Relaxed crystal structures

CsMgScTe3 (Cmcm), relaxed in r2SCAN+rVV10:
{"group": "Cmcm", "cell": {"a": 4.368, "b": 16.786, "c": 11.439}, "sites": [["Cs", "4c", 0, 0.2528, 0.25], ["Sc", "4a", 0, 0, 0], ["Mg", "4c", 0, 0.5378, 0.25], ["Te", "4c", 0, 0.9384, 0.25], ["Te", "8f", 0, 0.3821, 0.5425]]}
